Relaxed surfaces of Sb2TeS5 (Pmmn)

Miller indices refer to the conventional cell with roughly a = 5.4 Å, b = 12.4 Å, c = 6.5 Å. A slab's termination, or an adsorbate's site, needn't be the most stable one. Unless it was free, the lattice is the bulk crystal's, which may come from another functional.

A (101) slab (30 S, 12 Sb and 6 Te atoms), relaxed in r2SCAN+rVV10 with the first 16 atoms held:
48
Lattice="8.3698 0 0 0 12.3771 0 0 0 25.4565" pbc="T T F"
S 5.301 0.531 11.234
S 5.301 5.657 11.234
S 5.504 9.283 11.399
S 2.079 7.592 12.014
S 2.079 10.973 12.014
Te 6.724 3.094 12.387
Sb 6.915 6.996 12.542
Sb 6.915 11.57 12.542
Sb 3.19 0.807 12.915
Sb 3.19 5.381 12.915
Te 3.382 9.283 13.07
S 8.027 1.404 13.443
S 8.027 4.785 13.443
S 4.601 3.094 14.058
S 4.805 6.72 14.223
S 4.805 11.846 14.223
S 0.257 0.554 6.947
S 0.257 5.635 6.947
S 0.296 9.283 7.276
S 5.393 7.539 7.603
S 5.393 11.026 7.603
Te 1.55 3.094 8.273
Sb 6.577 0.711 8.533
Sb 6.577 5.477 8.533
Sb 1.658 6.924 8.472
Sb 1.658 11.642 8.472
Te 6.707 9.283 8.594
S 2.873 1.39 9.342
S 2.873 4.799 9.342
S 8.014 3.094 9.679
S 8.066 6.752 10.036
S 8.066 11.814 10.036
S 2.04 0.563 15.421
S 2.04 5.625 15.421
S 2.092 9.283 15.777
S 7.233 7.578 16.114
S 7.233 10.988 16.114
Te 3.399 3.094 16.863
Sb 3.529 6.9 16.924
Sb 3.529 11.666 16.924
Sb 0.078 0.735 16.984
Sb 0.078 5.453 16.984
Te 0.186 9.283 17.184
S 4.713 1.351 17.854
S 4.713 4.838 17.854
S 1.44 3.094 18.181
S 1.479 6.743 18.51
S 1.479 11.823 18.51

A (001) slab (20 S, 8 Sb and 4 Te atoms), relaxed in r2SCAN+rVV10 with the first 14 atoms held:
32
Lattice="5.2689 0 0 0 12.3771 0 0 0 26.3044" pbc="T T F"
S 1.317 0.531 10.649
S 1.317 5.657 10.649
Te 3.952 9.283 10.984
Sb 3.952 0.807 11.23
Sb 3.952 5.381 11.23
S 3.952 7.592 12.661
S 3.952 10.973 12.661
S 1.317 1.404 13.643
S 1.317 4.785 13.643
Sb 1.317 6.996 15.074
Sb 1.317 11.57 15.074
Te 1.317 3.094 15.321
S 3.952 6.72 15.656
S 3.952 11.846 15.656
S 1.317 1.385 7.129
S 1.317 4.804 7.129
Sb 1.317 6.929 8.574
Sb 1.317 11.636 8.574
Te 1.317 3.094 8.77
S 3.952 6.738 9.152
S 3.952 11.828 9.152
S 3.952 3.094 9.408
S 1.317 9.283 10.439
S 3.952 3.094 15.866
S 1.317 9.283 16.897
S 1.317 0.549 17.152
S 1.317 5.639 17.152
Te 3.952 9.283 17.535
Sb 3.952 0.741 17.73
Sb 3.952 5.448 17.73
S 3.952 7.574 19.175
S 3.952 10.992 19.175

A (121) slab (40 S, 16 Sb and 8 Te atoms), relaxed in r2SCAN+rVV10 with the first 24 atoms held:
64
Lattice="8.3698 0 0 -1.7361 14.8402 0 0 0 27.6021" pbc="T T F"
S 2.865 4.106 11.495
Sb 0.126 14.27 11.493
Sb 1.454 6.644 11.804
S 6.291 5.855 11.915
S 0.343 8.985 12.272
Sb 5.179 8.196 12.384
Sb 6.507 0.57 12.695
S 3.768 10.734 12.692
S 6.386 13.573 13.047
S 2.974 0.777 13.464
Te 1.671 2.769 13.516
S 3.069 7.039 13.633
S 0.248 5.543 13.969
Te 1.646 9.812 14.086
S 0.343 11.805 14.138
S 3.565 13.849 14.555
S 7.918 1.847 14.91
Sb 5.179 12.011 14.907
Sb 6.507 4.385 15.218
S 2.974 3.597 15.33
S 5.396 6.726 15.687
Sb 1.862 5.937 15.798
S 0.452 8.476 16.107
Sb 1.454 13.152 16.109
S 7.12 9.8 6.947
Te -1.368 14.071 7.127
S -0.04 1.539 7.464
S 3.577 3.612 7.639
S 6.479 6.423 8.127
Sb 5.066 8.989 8.142
Sb 5.052 1.801 8.328
S 3.861 11.332 8.539
S 0.036 6.819 8.655
Sb 0.161 9.314 8.842
Sb 1.537 2.82 9.11
S -1.196 13.004 9.236
S 2.978 0.87 9.453
S 6.176 3.058 10.138
Te 4.868 5.134 10.139
S 6.423 9.399 10.168
S 3.604 7.815 10.504
Te 4.963 12.162 10.453
S 3.679 14.139 10.602
S 0.295 1.294 11.163
S 3.022 11.287 16.439
S 6.272 13.283 17
Te 6.724 0.42 17.149
S -0.287 4.767 17.098
S 5.264 3.183 17.434
Te 6.819 7.448 17.463
S 5.511 9.523 17.464
S 0.338 11.712 18.149
S 2.777 14.418 18.366
Sb 1.779 9.762 18.492
Sb 3.156 3.267 18.76
S 3.281 5.762 18.947
S 7.826 1.249 19.063
Sb 6.635 10.781 19.274
Sb 6.621 3.593 19.46
S 5.208 6.159 19.475
S -0.261 8.97 19.964
S 3.356 11.042 20.138
Te 2.949 13.351 20.475
S 4.566 2.782 20.655

A (100) slab (20 S, 8 Sb and 4 Te atoms), relaxed in r2SCAN+rVV10 with the first 16 atoms held:
32
Lattice="6.5032 0 0 0 12.3771 0 0 0 22.1834" pbc="T T F"
Sb 5.173 0.807 9.774
S 0.486 3.094 9.774
Sb 5.173 5.381 9.774
S 0.748 6.72 9.774
S 3.743 7.592 9.774
Te 5.42 9.283 9.774
S 3.743 10.973 9.774
S 0.748 11.846 9.774
S 5.755 0.531 12.409
S 2.761 1.404 12.409
Te 1.083 3.094 12.409
S 2.761 4.785 12.409
S 5.755 5.657 12.409
Sb 1.33 6.996 12.409
S 6.017 9.283 12.409
Sb 1.33 11.57 12.409
S 5.622 0.592 7.142
S 5.622 5.596 7.142
S 2.634 1.423 7.326
S 2.634 4.766 7.326
Sb 1.162 6.885 7.316
Sb 1.162 11.68 7.316
Te 0.918 3.094 7.358
S 5.959 9.283 7.446
S 0.544 3.094 14.737
Te 5.585 9.283 14.826
Sb 5.341 0.697 14.868
Sb 5.341 5.492 14.868
S 3.87 7.611 14.858
S 3.87 10.954 14.858
S 0.881 6.781 15.041
S 0.881 11.785 15.041

A (120) slab (30 S, 12 Sb and 6 Te atoms), relaxed in r2SCAN+rVV10 with the first 18 atoms held:
48
Lattice="6.5032 0 0 0 16.2555 0 0 0 26.1295" pbc="T T F"
S 3.743 11.758 10.966
S 2.761 7.913 11.152
Sb 1.33 0.239 11.538
S 5.755 8.577 11.717
S 0.486 4.918 12.062
Te 5.42 13.046 12.062
S 5.755 1.258 12.406
Sb 1.33 9.596 12.585
S 2.761 1.923 12.972
S 3.743 14.333 13.158
Sb 5.173 6.659 13.544
S 0.748 14.997 13.723
Te 1.083 3.21 14.068
S 6.017 11.338 14.068
S 0.748 7.678 14.412
Sb 5.173 16.016 14.591
S 3.743 8.343 14.978
S 2.761 4.497 15.164
S 2.174 9.728 7.506
S 5.586 11.753 7.47
Sb 1.353 3.664 7.894
S 0.64 8.471 7.971
Sb 1.372 12.005 8.174
S 5.722 4.69 8.295
Te 4.644 15.589 8.412
S 2.714 5.332 9.082
S 3.647 1.259 9.396
Sb 5.082 10.127 9.365
S 0.643 2.009 9.621
S 6.153 14.688 9.997
Te 0.972 6.693 10.154
Sb 5.141 3.176 10.425
S 0.644 11.141 10.379
Sb 1.362 13.079 15.705
S 5.86 5.115 15.751
Te 5.531 9.562 15.976
S 0.35 1.568 16.132
S 5.86 14.246 16.509
S 2.857 14.996 16.733
Sb 1.421 6.129 16.764
S 3.79 10.923 17.048
Te 1.859 0.667 17.718
S 0.782 11.565 17.835
Sb 5.132 4.25 17.956
S 5.864 7.784 18.159
Sb 5.15 12.592 18.236
S 4.33 6.528 18.623
S 0.917 4.502 18.659

A (110) slab (30 S, 12 Sb and 6 Te atoms), relaxed in r2SCAN+rVV10 with the first 18 atoms held:
48
Lattice="6.5032 0 0 0 13.4519 0 0 0 28.8238" pbc="T T F"
S 0.486 2.331 11.988
S 6.017 9.057 11.988
Sb 5.173 4.435 12.884
Sb 1.33 11.161 12.884
S 0.748 5.667 13.408
S 5.755 12.393 13.408
S 3.743 6.47 13.75
S 2.761 13.196 13.75
Te 1.083 1.299 14.412
Te 5.42 8.025 14.412
S 2.761 2.855 15.074
S 3.743 9.581 15.074
S 5.755 3.657 15.416
S 0.748 10.383 15.416
Sb 1.33 4.889 15.94
Sb 5.173 11.615 15.94
S 0.486 0.267 16.836
S 6.017 6.993 16.836
S 6.1 11.09 7.158
Sb 1.115 13.07 8.089
S 5.684 1.101 8.318
Sb 5.161 6.582 8.353
S 0.772 7.725 8.516
S 3.784 8.591 8.656
S 2.77 1.711 9.027
Te 5.546 10.197 9.26
Te 1.225 3.275 9.842
S 3.693 11.638 9.932
S 2.791 4.928 10.434
S 0.647 12.476 10.459
Sb 4.944 0.296 10.598
S 5.747 5.792 10.655
Sb 1.257 7.179 11.097
Sb 5.246 2.146 17.727
S 0.756 3.532 18.169
Sb 1.559 9.029 18.226
S 3.712 4.396 18.389
S 5.856 10.3 18.365
S 2.81 11.139 18.892
Te 5.278 6.049 18.982
Te 0.957 12.58 19.564
S 3.733 7.614 19.797
S 2.719 0.733 20.168
S 5.732 1.599 20.307
Sb 1.342 2.743 20.471
S 0.819 8.223 20.505
Sb 5.389 9.707 20.735
S 0.404 11.686 21.666
